Relaxed structures from a DFT study of interstitial O in amorphous InGaZnO4

They can include metastable forms and reference structures, such as a clean host or a free molecule. Learned potentials proposed many of the starting structures, and made any amorphous part.

A periodic cell (24 Ga, 24 In, 97 O and 24 Zn atoms, charge -2), relaxed in r2SCAN:
169
Lattice="12.8387 0 0 0 12.8387 0 0 0 12.8387" pbc="T T T"
O 2.454 6.102 0.16
O 12.588 9.381 0.214
In 6.639 12.166 0.155
In 12.675 12.621 0.224
O 6.793 3.868 0.403
O 9.797 6.631 0.502
O 7.023 9.93 0.453
Zn 3.064 10.62 0.48
O 5.553 1.074 0.558
Zn 11.393 2.802 0.633
Ga 5.31 2.853 0.713
In 0.817 7.693 0.73
In 8.448 8.267 0.732
O 9.883 9.791 0.687
In 1.68 2.382 0.84
O 2.753 8.606 0.974
O 4.996 6.298 1.093
Zn 9.382 11.68 1.118
O 4.764 11.274 1.258
O 1.514 11.665 1.314
O 12.671 1.589 1.584
Zn 8.428 3.533 1.551
Ga 3.484 5.256 1.591
O 11.236 11.991 1.671
Zn 11.598 10.043 1.792
Zn 4.471 0.224 1.986
Zn 10.849 6.047 2.028
O 1.972 4.048 2.094
O 10.502 4.089 2.065
O 7.687 12.008 2.054
O 4.647 3.74 2.284
O 12.716 6.701 2.327
O 2.753 1.195 2.388
In 6.204 10.126 2.466
Zn 6.071 6.803 2.737
O 7.583 8.352 2.661
Ga 3.08 8.189 2.821
O 7.592 2.341 2.932
O 7.537 5.273 2.891
O 2.867 6.343 3.042
Ga 1.87 12.397 2.966
Zn 11.817 0.51 3.059
O 4.848 8.546 3.155
Ga 7.385 0.529 3.339
O 5.584 0.354 3.501
O 1.589 8.995 3.486
In 3.125 2.865 3.593
In 0.866 5.276 3.583
O 10.012 6.872 3.571
O 11.238 9.424 3.616
Ga 10.693 3.301 3.716
Zn 9.249 8.632 3.741
O 10.392 1.526 3.783
In 6.263 3.769 3.795
Zn 12.687 8.139 3.848
O 3.141 11.605 4.018
O 0.491 12.767 4.093
Ga 8.729 5.778 4.205
O 12.4 3.75 4.279
O 5.379 5.785 4.405
O 6.134 10.513 4.561
O 4.737 2.557 4.785
O 9.418 4.152 4.791
O 2.375 4.38 4.821
O 8.272 12.57 4.765
Zn 2.148 10.175 4.915
Zn 4.796 12.149 4.898
Ga 3.6 5.774 5.001
O 0.075 6.662 5.037
Zn 5.046 8.907 5.145
O 8.897 9.717 5.321
Zn 9.793 0.753 5.493
O 3.378 7.515 5.481
In 10.976 10.195 5.614
Ga 7.419 11.232 5.73
O 8.257 6.533 5.848
O 6.843 3.967 5.892
O 11.042 12.207 5.888
O 0.525 10.309 6.005
O 3.687 10.001 6.244
In 0.251 12.423 6.21
In 12.524 3.294 6.294
Ga 8.601 3.381 6.284
O 5.996 12.526 6.437
In 6.225 6.073 6.454
O 10.619 2.621 6.558
O 6.155 8.193 6.59
In 4.863 3.125 6.702
Zn 8.132 8.575 6.739
O 0.556 1.558 6.828
O 4.201 5.122 6.802
Ga 12.781 6.477 6.803
O 8.446 1.579 6.9
O 2.47 12.611 6.958
O 0.763 4.806 7.149
O 11.375 9.002 7.259
Zn 9.378 6.027 7.41
In 3.028 8.181 7.366
O 7.569 10.495 7.511
Ga 6.876 0.832 7.552
Ga 3.268 11.151 7.629
O 11.273 5.897 7.728
O 0.943 7.742 7.697
O 3.122 2.685 7.809
Ga 2.008 1.269 7.906
O 8.745 4.248 7.945
Ga 0.226 9.73 7.891
O 6.04 2.376 8.184
Zn 5.939 9.58 8.193
In 2.439 4.585 8.312
O 8.954 7.688 8.334
O 12.557 11.52 8.278
In 9.999 2.252 8.501
O 2.124 9.898 8.48
O 6.228 5.929 8.633
O 2.932 6.488 8.878
O 4.517 8.473 8.893
O 4.549 11.175 8.924
Zn 10.568 8.738 9.009
O 7.187 0.122 9.213
O 11.888 3.167 9.204
In 7.017 3.902 9.338
Ga 11.734 5.001 9.278
Ga 4.724 6.694 9.392
O 10.316 0.465 9.514
O 1.33 0.796 9.548
Ga 1.073 7.53 9.633
In 8.019 11.133 9.637
Ga 11.388 11.829 9.616
O 12.629 8.928 9.735
O 0.519 5.757 9.765
O 10 10.537 9.829
Zn 5.389 12.648 9.934
O 7.095 9.197 9.98
O 8.7 2.67 10.129
In 8.097 7.315 10.192
Zn 3.513 9.83 10.159
O 2.256 3.666 10.303
O 3.98 0.993 10.54
In 0.166 2.152 10.701
O 5.377 3.833 10.664
O 10.57 5.299 10.66
O 7.776 5.321 10.815
Ga 2.426 0.042 10.881
Ga 3.873 2.854 10.886
O 10.053 8.101 10.947
O 2.009 8.175 11.114
O 6.245 11.341 11.139
O 4.575 6.493 11.186
Zn 0.697 9.933 11.287
O 2.403 11.106 11.343
O 12.1 11.384 11.328
In 9.494 1.189 11.427
Zn 9.193 4.15 11.432
In 1.26 5.098 11.639
Ga 6.231 9.418 11.678
Ga 10.859 6.698 11.839
O 4.426 9.217 11.828
Zn 10.749 9.864 11.761
O 11.533 1.261 11.911
O 7.087 7.579 12.1
O 1.458 0.944 12.15
In 6.136 5.555 12.219
O 8.652 12.39 12.248
O 12.6 6.498 12.265
Ga 3.527 7.619 12.264
O 0.245 3.485 12.39
O 3.603 3.1 12.735
O 9.498 2.866 12.823

A periodic cell (24 Ga, 24 In, 97 O and 24 Zn atoms, charge -2), relaxed in HSE06:
169
Lattice="12.8387 0 0 0 12.8387 0 0 0 12.8387" pbc="T T T"
O 2.465 6.097 0.136
O 12.597 9.365 0.227
In 6.649 12.17 0.163
In 12.673 12.629 0.236
O 6.791 3.882 0.397
O 9.823 6.677 0.511
O 7.017 9.935 0.456
Zn 3.052 10.625 0.491
O 5.571 1.077 0.563
Zn 11.401 2.816 0.633
Ga 5.317 2.855 0.697
In 0.817 7.679 0.735
In 8.453 8.288 0.738
O 9.875 9.813 0.695
In 1.685 2.382 0.834
O 2.745 8.592 0.962
O 5.005 6.286 1.083
Zn 9.382 11.703 1.139
O 4.763 11.272 1.264
O 1.51 11.683 1.326
Zn 8.425 3.507 1.536
O 12.682 1.599 1.58
Ga 3.489 5.259 1.579
O 11.246 11.997 1.679
Zn 11.595 10.049 1.797
Zn 4.482 0.228 1.984
Zn 10.84 6.049 2.042
O 1.981 4.048 2.079
O 10.505 4.085 2.076
O 7.671 11.999 2.067
O 4.656 3.74 2.27
O 12.726 6.69 2.33
O 2.757 1.208 2.39
In 6.199 10.12 2.46
Zn 6.071 6.792 2.734
O 7.591 8.364 2.651
Ga 3.087 8.179 2.807
O 7.589 2.334 2.929
O 7.53 5.274 2.917
O 2.87 6.34 3.025
Ga 1.871 12.418 2.975
Zn 11.83 0.524 3.059
O 4.848 8.544 3.147
Ga 7.373 0.524 3.341
O 5.577 0.369 3.509
O 1.607 8.984 3.489
In 3.142 2.879 3.569
In 0.871 5.268 3.576
O 10.001 6.86 3.588
O 11.253 9.412 3.628
Ga 10.694 3.308 3.727
Zn 9.25 8.624 3.748
O 10.413 1.535 3.805
In 6.267 3.766 3.788
Zn 12.709 8.127 3.859
O 3.129 11.619 4.027
O 0.498 12.783 4.103
Ga 8.726 5.766 4.225
O 12.399 3.759 4.286
O 5.375 5.779 4.408
O 6.129 10.506 4.551
O 4.734 2.583 4.774
O 9.417 4.143 4.803
O 2.377 4.378 4.791
O 8.262 12.564 4.764
Zn 2.146 10.179 4.914
Zn 4.8 12.146 4.89
Ga 3.6 5.766 4.998
O 0.091 6.642 5.042
Zn 5.037 8.895 5.144
O 8.904 9.71 5.327
Zn 9.79 0.737 5.49
O 3.377 7.499 5.491
In 10.972 10.195 5.608
Ga 7.408 11.223 5.721
O 6.845 3.962 5.877
O 8.254 6.517 5.866
O 11.047 12.196 5.884
O 0.526 10.324 6.013
In 0.246 12.423 6.211
In 12.53 3.276 6.282
Ga 8.595 3.381 6.293
O 3.679 9.986 6.253
In 6.217 6.056 6.444
O 6.009 12.526 6.429
O 10.63 2.643 6.589
O 6.154 8.169 6.578
In 4.862 3.12 6.69
Zn 8.127 8.556 6.734
O 0.558 1.549 6.827
O 4.189 5.098 6.782
Ga 12.795 6.446 6.805
O 8.459 1.579 6.895
O 2.458 12.597 6.988
O 0.759 4.773 7.162
O 11.371 9.036 7.261
Zn 9.38 6.024 7.433
In 3.011 8.166 7.362
Ga 6.885 0.835 7.541
O 7.546 10.474 7.497
Ga 3.253 11.13 7.636
O 11.282 5.894 7.732
O 0.934 7.729 7.695
O 3.125 2.672 7.793
Ga 2.005 1.265 7.91
O 8.731 4.244 7.948
Ga 0.217 9.746 7.893
O 6.052 2.382 8.154
Zn 5.918 9.548 8.175
In 2.452 4.569 8.295
O 12.546 11.53 8.293
O 8.953 7.686 8.354
In 10.001 2.263 8.511
O 2.11 9.879 8.473
O 6.183 5.878 8.598
O 2.931 6.465 8.857
O 4.499 8.45 8.874
O 4.532 11.155 8.93
Zn 10.564 8.761 9.007
O 7.175 0.099 9.188
O 11.867 3.179 9.254
In 7.004 3.906 9.331
Ga 11.735 5.011 9.29
Ga 4.715 6.676 9.376
O 10.339 0.498 9.536
O 1.332 0.828 9.562
Ga 1.062 7.537 9.623
In 7.988 11.107 9.589
Ga 11.372 11.836 9.624
O 12.626 8.935 9.732
O 0.512 5.769 9.776
O 9.969 10.563 9.822
Zn 5.381 12.625 9.935
O 7.083 9.188 9.981
O 8.695 2.674 10.124
In 8.129 7.341 10.224
Zn 3.495 9.811 10.16
O 2.292 3.695 10.29
O 3.975 0.986 10.543
In 0.141 2.139 10.714
O 5.397 3.807 10.675
O 10.565 5.339 10.659
O 7.761 5.348 10.79
Ga 2.418 0.049 10.888
Ga 3.879 2.851 10.883
O 10.066 8.122 10.959
O 2.024 8.179 11.082
O 6.277 11.346 11.145
O 4.596 6.5 11.175
Zn 0.686 9.935 11.291
O 2.392 11.113 11.344
O 12.08 11.386 11.34
In 9.499 1.214 11.433
Zn 9.188 4.171 11.399
In 1.273 5.095 11.623
Ga 6.232 9.427 11.681
Ga 10.878 6.719 11.849
O 4.432 9.21 11.82
Zn 10.738 9.884 11.77
O 11.529 1.261 11.932
O 7.112 7.587 12.111
O 1.447 0.941 12.157
In 6.144 5.566 12.212
Ga 3.522 7.616 12.24
O 12.617 6.494 12.265
O 8.648 12.468 12.311
O 0.268 3.483 12.371
O 3.607 3.081 12.729
O 9.513 2.901 12.802

A periodic cell (24 Ga, 24 In, 96 O and 24 Zn atoms), relaxed in r2SCAN:
168
Lattice="12.8387 0 0 0 12.8387 0 0 0 12.8387" pbc="T T T"
O 2.427 6.105 0.146
O 12.602 9.395 0.183
In 12.68 12.62 0.191
In 6.632 12.261 0.299
O 6.723 3.851 0.387
O 9.777 6.585 0.475
O 7.074 10.031 0.546
Zn 3.08 10.578 0.455
Zn 11.36 2.808 0.608
O 9.908 9.736 0.608
In 0.788 7.685 0.717
In 8.462 8.238 0.731
In 1.624 2.406 0.837
Ga 5.247 2.86 0.779
Zn 9.427 11.607 0.897
O 5.503 1.075 0.954
O 2.724 8.593 0.989
O 4.952 6.307 1.073
O 1.562 11.691 1.292
O 4.786 11.267 1.375
Zn 8.379 3.646 1.521
O 12.623 1.577 1.593
Ga 3.433 5.275 1.596
O 11.236 11.958 1.603
Zn 11.589 10.011 1.772
Zn 4.216 0.108 2.013
Zn 10.838 6.03 2.007
O 7.978 12.343 1.956
O 1.924 4.054 2.099
O 10.476 4.068 2.061
O 4.592 3.783 2.318
O 12.697 6.688 2.317
O 2.687 1.221 2.421
In 6.143 9.973 2.465
O 7.551 8.278 2.643
Zn 6.049 6.737 2.713
Ga 3.032 8.177 2.83
O 7.575 2.39 2.899
O 7.524 5.236 2.865
Zn 11.742 0.452 3.018
Ga 1.765 12.421 2.96
O 2.819 6.34 3.063
O 4.802 8.502 3.19
Ga 8.322 0.764 3.252
O 1.571 9.037 3.487
O 10.156 1.432 3.627
In 3.083 2.889 3.613
In 0.787 5.226 3.585
O 9.99 6.817 3.558
O 11.227 9.388 3.585
Ga 10.625 3.247 3.695
Zn 9.231 8.564 3.746
In 6.226 3.757 3.783
Zn 12.689 8.123 3.846
O 3.187 11.726 3.925
O 0.403 12.742 4.086
Ga 8.709 5.729 4.203
O 12.333 3.64 4.273
O 5.339 5.761 4.376
O 6.079 10.638 4.46
O 4.749 2.341 4.688
O 9.361 4.072 4.786
O 2.331 4.378 4.831
O 8.341 12.621 4.8
Zn 2.15 10.206 4.891
Ga 3.555 5.799 4.984
O 0.043 6.631 5.024
Zn 5.043 8.896 5.147
Zn 4.607 11.951 5.179
O 8.861 9.707 5.255
O 3.353 7.552 5.489
In 10.938 10.164 5.571
Zn 9.826 0.733 5.732
Ga 7.403 11.27 5.655
O 8.222 6.482 5.829
O 11.058 12.172 5.826
O 6.772 3.927 5.863
O 0.545 10.306 5.994
O 3.733 10.157 6.174
In 0.241 12.401 6.23
In 12.499 3.272 6.318
Ga 8.51 3.36 6.287
O 5.974 12.622 6.33
In 6.187 6.066 6.428
O 10.613 2.496 6.514
In 4.831 3.045 6.616
O 6.116 8.174 6.553
O 4.181 5.067 6.736
Zn 8.052 8.644 6.74
O 0.562 1.537 6.799
Ga 12.759 6.476 6.799
O 2.5 12.618 6.94
O 8.4 1.579 6.962
O 0.732 4.798 7.151
O 11.357 8.999 7.228
Zn 9.335 6.057 7.411
In 3.045 8.191 7.38
O 7.501 10.536 7.396
Ga 6.827 0.812 7.589
O 11.237 5.903 7.713
O 0.931 7.743 7.685
Ga 3.232 11.157 7.681
O 3.112 2.683 7.772
Ga 2.003 1.27 7.893
O 8.733 4.24 7.918
Ga 0.205 9.713 7.866
O 5.997 2.38 8.165
In 2.458 4.596 8.263
O 8.874 7.722 8.319
Zn 5.976 9.737 8.283
O 12.559 11.518 8.257
In 9.968 2.288 8.507
O 2.128 9.869 8.451
O 6.204 5.922 8.598
O 2.963 6.503 8.828
O 4.569 8.525 8.894
Zn 10.505 8.764 8.957
O 4.525 11.202 8.96
O 11.884 3.165 9.144
O 7.117 0.081 9.235
In 6.972 3.927 9.315
Ga 11.732 5.005 9.251
Ga 4.737 6.726 9.374
O 10.291 0.471 9.499
O 1.334 0.801 9.539
Ga 1.048 7.55 9.627
Ga 11.397 11.843 9.603
O 0.514 5.774 9.739
O 12.622 8.954 9.724
O 10.034 10.538 9.84
In 8.1 11.301 10.012
Zn 5.343 12.665 9.993
O 8.649 2.688 10.122
O 7.123 9.371 10.079
In 8.056 7.406 10.209
Zn 3.528 9.804 10.195
O 2.241 3.685 10.279
O 3.972 1.03 10.604
In 0.153 2.166 10.674
O 5.349 3.876 10.659
O 10.584 5.236 10.658
O 7.746 5.381 10.805
Ga 2.42 0.064 10.89
Ga 3.849 2.894 10.891
O 10.05 8.065 10.902
O 2.046 8.206 11.071
O 4.578 6.546 11.169
Zn 0.735 9.959 11.255
O 2.425 11.123 11.337
O 6.112 11.443 11.321
O 12.142 11.409 11.302
In 9.492 1.233 11.413
Zn 9.138 4.173 11.418
In 1.236 5.107 11.613
Zn 10.86 9.779 11.702
Ga 10.837 6.658 11.805
Ga 6.216 9.504 11.772
O 11.516 1.284 11.901
O 4.412 9.256 11.93
O 8.61 12.318 12.013
O 1.434 0.967 12.147
O 7.049 7.656 12.121
In 6.094 5.549 12.192
O 12.587 6.52 12.225
Ga 3.525 7.614 12.284
O 0.217 3.495 12.374
O 9.446 2.876 12.816
O 3.581 3.09 12.75
